Relaxed surfaces of CuNi7La16O32 (P-1)

Miller indices refer to the conventional cell with roughly a = 7.8 Å, b = 15.6 Å, c = 8.8 Å, alpha = 132.0°, beta = 76.3°, gamma = 91.4°. A slab's termination, or an adsorbate's site, needn't be the most stable one. Unless it was free, the lattice is the bulk crystal's, which may come from another functional.

A (010) slab with CH3 added as an adsorbate (CCuH3La16Ni7O32), relaxed in r2SCAN+U with the first 17 atoms held:
60
Lattice="7.8124 0 0 2.09 8.5741 0 0 0 26.9628" pbc="T T F"
O 7.829 1.982 6.906
O 5.995 6.593 7.043
O 3.885 3.769 7.129
Cu 7.794 0.156 7.846
La 2.051 2.491 7.814
La 5.808 2.489 7.788
O 5.835 0.014 7.908
Ni 5.958 8.407 7.91
O 1.919 0.071 8.014
La 4.147 5.85 8.136
La 7.771 6.029 8.299
O 2.031 7.151 9.082
O 6.113 4.42 9.188
O 3.982 1.683 9.342
O 1.755 4.176 9.418
O 5.974 7.439 9.577
O 7.589 1.559 9.781
La 5.86 0.019 10.549
La 3.932 8.478 10.53
O 3.944 5.801 10.64
Ni 1.993 5.924 10.7
Ni 5.893 5.957 10.843
O 7.86 6.089 10.868
La 7.823 3.422 11.045
La 3.844 3.287 11.124
O 2.119 1.742 12.055
O 2.195 7.666 12.105
O 5.829 4.497 12.162
O 5.535 1.573 12.313
O 1.953 4.701 12.261
O 5.679 7.414 12.433
La 3.94 5.905 13.304
La 7.765 5.856 13.438
O 7.736 3.107 13.585
Ni 1.892 3.302 13.63
Ni 5.789 3.286 13.741
O 3.844 3.436 13.811
La 7.729 0.633 13.881
La 3.798 0.706 13.872
O 7.911 7.864 14.606
O 3.782 7.559 14.944
O 1.829 1.955 15.043
O 6.104 5.058 15.027
O 1.622 4.876 15.212
O 5.746 2.154 15.466
La 7.819 3.171 16.088
La 3.675 3.238 16.26
Ni 5.733 0.312 16.396
O 3.772 0.506 16.379
O 7.682 0.588 16.437
Ni 1.819 0.505 16.526
La 2.086 6.697 16.725
La 5.698 6.689 16.716
O 3.912 5.245 17.311
O 7.803 7.048 17.458
O 1.771 2.579 17.704
C 1.284 2.702 19.009
H 8.054 3.089 19.028
H 1.261 1.738 19.526
H 1.877 3.405 19.604

A (010) slab with CH3 added as an adsorbate (CCuH3La16Ni7O32, net moment 2 μB), relaxed in r2SCAN+U with the first 17 atoms held:
60
Lattice="7.8124 0 0 2.09 8.5741 0 0 0 26.9628" pbc="T T F"
O 7.792 7.005 6.906
O 1.802 2.602 7.041
O 3.946 5.332 7.139
La 2.03 6.635 7.752
La 5.751 6.651 7.809
O 7.719 0.548 7.88
Ni 1.843 0.763 7.894
Ni 5.748 0.288 7.979
O 3.776 0.498 8.005
La 3.664 3.27 8.152
La 7.842 3.15 8.298
O 5.795 2.018 9.112
O 1.659 4.768 9.224
O 3.797 7.458 9.383
O 6.092 5.012 9.46
O 1.824 1.747 9.565
O 8.009 7.666 9.627
La 7.69 0.597 10.533
La 3.851 0.702 10.566
O 3.864 3.369 10.648
Ni 5.818 3.246 10.717
Ni 1.915 3.242 10.827
O 7.768 3.081 10.883
La 7.79 5.805 11.019
La 3.984 5.87 11.12
O 5.761 7.383 11.965
O 1.982 4.712 12.126
O 5.595 1.491 12.151
O 5.854 4.479 12.273
O 2.171 7.691 12.37
O 2.15 1.726 12.458
La 3.875 3.274 13.33
La 7.857 3.373 13.368
Ni 5.92 5.94 13.602
O 7.878 6.022 13.618
Ni 2.021 5.874 13.735
O 3.976 5.826 13.757
La 3.916 8.465 13.949
La 7.977 8.537 13.933
O 7.623 1.549 14.724
O 1.88 4.035 14.915
O 5.959 7.446 14.892
O 4.057 1.704 15.128
O 6.074 4.368 15.182
O 2.077 6.962 15.417
La 7.793 5.939 16.198
La 4.176 5.82 16.289
O 1.914 0.182 16.532
O 5.893 0.096 16.623
La 2.12 2.536 16.609
La 5.887 2.502 16.601
Ni 5.993 8.394 16.588
Cu 0.006 0.01 16.704
O 3.976 3.675 17.311
O 5.984 6.582 17.421
O 7.955 3.79 17.562
C 7.7 3.892 18.95
H 7.501 4.928 19.249
H 6.812 3.31 19.253
H 8.542 3.514 19.547

A (010) slab with CH3 added as an adsorbate (CCuH3La16Ni7O32, net moment 2 μB), relaxed in r2SCAN+U with the first 17 atoms held:
60
Lattice="7.8124 0 0 2.09 8.5741 0 0 0 26.9628" pbc="T T F"
O 7.792 7.005 6.906
O 1.802 2.602 7.041
O 3.946 5.332 7.139
La 2.03 6.635 7.752
La 5.751 6.651 7.809
O 7.719 0.548 7.88
Ni 1.843 0.763 7.894
Ni 5.748 0.288 7.979
O 3.776 0.498 8.005
La 3.664 3.27 8.152
La 7.842 3.15 8.298
O 5.795 2.018 9.112
O 1.659 4.768 9.224
O 3.797 7.458 9.383
O 6.092 5.012 9.46
O 1.824 1.747 9.565
O 8.009 7.666 9.627
La 7.68 0.598 10.532
La 3.86 0.71 10.574
O 3.868 3.371 10.641
Ni 5.818 3.246 10.719
Ni 1.921 3.245 10.826
O 7.768 3.077 10.892
La 7.782 5.818 11.019
La 3.982 5.85 11.108
O 5.784 7.378 11.946
O 1.973 4.728 12.109
O 5.6 1.484 12.193
O 5.85 4.478 12.27
O 2.154 1.733 12.447
O 2.109 7.72 12.395
La 7.872 3.386 13.34
La 3.912 3.272 13.386
Ni 5.903 5.948 13.587
Ni 2.002 5.863 13.734
O 3.955 5.911 13.703
O 7.855 5.945 13.656
La 3.914 8.493 13.901
La 7.992 8.498 13.983
O 7.673 1.601 14.767
O 2.013 4.015 14.875
O 5.924 7.468 14.864
O 4.039 1.721 15.207
O 5.886 4.362 15.168
O 2.006 6.935 15.422
La 4.131 5.925 16.198
La 7.741 5.799 16.263
O 1.879 0.098 16.508
O 5.891 0.125 16.649
La 1.944 2.48 16.565
La 5.986 2.498 16.626
Ni 5.999 8.409 16.567
Cu 9.883 8.536 16.734
O 7.925 3.669 17.246
O 5.925 6.577 17.397
O 3.909 3.733 17.582
C 4 4.114 18.946
H 4.296 5.168 19.05
H 4.756 3.525 19.487
H 3.044 3.972 19.464

A (010) slab with CH3 added as an adsorbate (CCuH3La16Ni7O32, net moment 2 μB), relaxed in r2SCAN+U with the first 17 atoms held:
60
Lattice="7.8124 0 0 2.09 8.5741 0 0 0 26.9628" pbc="T T F"
O 7.792 7.005 6.906
O 1.802 2.602 7.041
O 3.946 5.332 7.139
La 2.03 6.635 7.752
La 5.751 6.651 7.809
O 7.719 0.548 7.88
Ni 1.843 0.763 7.894
Ni 5.748 0.288 7.979
O 3.776 0.498 8.005
La 3.664 3.27 8.152
La 7.842 3.15 8.298
O 5.795 2.018 9.112
O 1.659 4.768 9.224
O 3.797 7.458 9.383
O 6.092 5.012 9.46
O 1.824 1.747 9.565
O 8.009 7.666 9.627
La 7.687 0.594 10.542
La 3.85 0.713 10.571
Ni 5.818 3.254 10.71
O 3.867 3.366 10.65
Ni 1.916 3.253 10.818
O 7.765 3.077 10.884
La 7.788 5.809 11.022
La 3.984 5.864 11.126
O 5.767 7.438 12.031
O 1.972 4.744 12.091
O 5.605 1.496 12.175
O 5.854 4.506 12.24
O 2.141 1.742 12.436
O 2.138 7.71 12.404
La 7.86 3.348 13.345
La 3.886 3.255 13.36
Ni 5.901 5.929 13.604
O 7.861 5.988 13.64
Ni 2.004 5.89 13.71
O 3.953 5.874 13.714
La 3.94 8.52 13.942
La 7.953 8.542 13.953
O 7.67 1.491 14.66
O 1.96 4.029 14.841
O 5.919 7.281 15.048
O 4.016 1.564 15.051
O 5.946 4.329 15.093
O 2.033 6.861 15.498
La 4.079 5.807 16.179
La 7.786 5.821 16.162
O 1.885 0.202 16.524
Ni 5.982 8.529 16.514
O 5.876 0.158 16.639
La 5.925 2.571 16.65
Cu 7.791 0.003 16.7
La 1.996 2.593 16.654
O 7.893 3.776 17.233
O 3.944 3.747 17.263
O 5.931 6.756 17.634
C 5.976 6.854 19.042
H 5.084 7.362 19.431
H 6.853 7.428 19.369
H 6.035 5.861 19.503

A (010) slab with CH3 added as an adsorbate (CCuH3La16Ni7O32, net moment 2 μB), relaxed in r2SCAN+U with the first 17 atoms held:
60
Lattice="7.8124 0 0 2.09 8.5741 0 0 0 26.9628" pbc="T T F"
O 7.792 7.005 6.906
O 1.802 2.602 7.041
O 3.946 5.332 7.139
La 2.03 6.635 7.752
La 5.751 6.651 7.809
O 7.719 0.548 7.88
Ni 1.843 0.763 7.894
Ni 5.748 0.288 7.979
O 3.776 0.498 8.005
La 3.664 3.27 8.152
La 7.842 3.15 8.298
O 5.795 2.018 9.112
O 1.659 4.768 9.224
O 3.797 7.458 9.383
O 6.092 5.012 9.46
O 1.824 1.747 9.565
O 8.009 7.666 9.627
La 7.688 0.594 10.542
La 3.855 0.713 10.572
O 3.865 3.369 10.648
Ni 5.818 3.253 10.71
Ni 1.917 3.25 10.819
O 7.767 3.079 10.884
La 7.79 5.806 11.021
La 3.985 5.866 11.125
O 5.762 7.438 12.034
O 1.973 4.743 12.092
O 5.601 1.499 12.167
O 5.853 4.505 12.242
O 2.143 1.741 12.438
O 2.147 7.708 12.401
La 7.861 3.345 13.345
La 3.892 3.253 13.356
Ni 5.905 5.926 13.604
O 7.864 5.993 13.634
Ni 2.007 5.887 13.708
O 3.956 5.868 13.721
La 3.947 8.515 13.938
La 7.957 8.537 13.961
O 7.665 1.488 14.653
O 1.956 4.028 14.844
O 4.024 1.563 15.054
O 5.958 4.327 15.093
O 5.928 7.276 15.053
O 2.034 6.863 15.492
La 4.082 5.809 16.18
La 7.795 5.809 16.16
O 1.891 0.194 16.521
Ni 5.994 8.52 16.525
O 5.887 0.155 16.643
La 2.007 2.587 16.649
La 5.932 2.57 16.649
Cu 7.8 0.003 16.702
O 7.901 3.768 17.233
O 3.952 3.747 17.26
O 5.94 6.746 17.638
C 6.005 6.821 19.046
H 6.92 7.332 19.372
H 5.999 5.82 19.492
H 5.151 7.377 19.453
